Sr2PdPt5Al4 (Cmmm)

Sr2PdPt5Al4 was derived from CaPt3Al2 (P6/mmm; itself a constructed crystal) by replacing 16.7% of the Pt by Pd in an ordered pattern, then replacing Ca by Sr.

How was it computed?
The geometry is from PBEsol (VASP, 500 eV cutoff) under symmetry constraints. Values from the hybrid HSE06 (our DFT code) and the machine-learned potential PET-OMat-S follow a separate relaxation.

Computing times, on virtual CPUs of a shared Intel Xeon server
Method | k-points | One run
PBEsol (VASP) | 6×6×4 | not given
r2SCAN (our DFT code) | 6×6×4 | 75 s on 1 CPU
HSEsol (our DFT code) | 6×6×4 | 2.2 min on 16 CPUs
HSE06 (our DFT code) | 6×6×4 | 5.3 min on 16 CPUs
PET-OMat-S | n/a | under 1 s on 1 CPU
One run is the wall time to compute the 12-atom cell from scratch, at fixed geometry with those k-points, plus any analysis of its bands, orbitals and charges, which differs between methods.

In a related crystal, the density of states within 0.4 eV of E_F still moved on a denser k-mesh. HSE06 tends to make a metal's bands too wide and its moments too large, so a GGA is often nearer to measurement. The density of states is a broadened average over interpolated bands, and can be 20% or more from the value at the Fermi level itself.

Where are the atoms?
The crystal is orthorhombic (Cmmm). Its primitive cell in POSCAR format:
Sr2PdPt5Al4
1.0
5.6406 0 0
-2.8203 4.8962 0
0 0 7.8164
Al Sr Pd Pt
4 2 1 5
Direct
0.3324 0.6649 0
0.3324 0.6649 0.5
0.6676 0.3351 0
0.6676 0.3351 0.5
0 0 0.9978
0 0 0.5022
0.5 0 0.25
0.5 0 0.75
0.5 0.5 0.25
0.5 0.5 0.75
0 0.5 0.25
0 0.5 0.75

What does the calculation predict?
Property | Method and value
Formation energy (eV/atom) | PBEsol gives −0.994, HSE06 gives −1.149, PET-OMat-S gives −0.993
Volume per atom (Å³) | PBEsol gives 17.99, HSE06 gives 18.25, PET-OMat-S gives 18.60
Bulk modulus (GPa) | PET-OMat-S gives 114
Density of states within 0.4 eV of E_F (states/eV per atom) | PBEsol gives 0.26, HSE06 gives 0.20

It has no band gap in PBEsol, and the states at the Fermi level are mainly Pt d and Pt p. It has none in HSEsol or HSE06 either.

What is known of its stability?
At 0 K, PBEsol in our DFT code finds no imaginary vibration at the zone centre.